Tetragonal Li5InN2Te from first principles

Li5InN2Te was derived from Li5GaN2Te (P4/mmm; itself a randomly generated crystal) by replacing Ga by In.

Method
The geometry is from LDA (VASP, 520 eV cutoff) under symmetry constraints. Single-point runs followed with the hybrid HSE06 (VASP) and rSCAN (VASP). Values from the machine-learned potential PET-OMat-S follow a separate relaxation.

Computing times, on virtual CPUs of a shared server
Method | k-points | One run
LDA (VASP) | 8×8×5 | 2.1 min on 1 CPU
rSCAN (VASP) | 8×8×5 | 3.8 min on 2 CPUs
HSE06 (VASP) | 5×5×3 | 3.6 min on 6 CPUs
PET-OMat-S | n/a | under 1 s on 1 CPU
One run is the wall time to compute the 9-atom cell from scratch, at fixed geometry with those k-points, plus any analysis of its bands, orbitals and charges, which differs between methods.

The HSE06 k-mesh misses a band edge, which was reached by a step of 0.10 eV along the LDA bands. Spin-orbit coupling is left out of the properties listed below, though the crystal holds Te.

Structure
The crystal is tetragonal (P4/mmm). Its primitive cell in fractional coordinates:
a, b, c = 4.231, 4.231, 7.869 Å; α, β, γ = 90°, 90°, 90°
Li 0.5 0 0.2577
Li 0 0.5 0.2577
Li 0.5 0.5 0.5
Li 0 0.5 0.7423
Li 0.5 0 0.7423
N 0.5 0.5 0.2679
N 0.5 0.5 0.7321
In 0.5 0.5 0
Te 0 0 0

In has 2 N at 2.11 and 4 Te at 2.99 Å.

Properties
Property | Method and value
Band gap (eV) | LDA gives 0.52, HSE06 gives 1.38, rSCAN gives 0.83
Formation energy (eV/atom) | LDA gives −0.539, PET-OMat-S gives −0.423
Volume per atom (Å³) | LDA gives 15.65, PET-OMat-S gives 16.90
Bulk modulus (GPa) | LDA gives 51, PET-OMat-S gives 43
Harmonic-mean electron mass (m_e) | LDA gives 0.223, rSCAN gives 0.239
Harmonic-mean hole mass (m_e) | LDA gives 0.64, rSCAN gives 0.69

In LDA the gap is indirect; the valence edge is mainly N p and Te p.

Stability
At 0 K, LDA finds no imaginary vibration at the zone centre.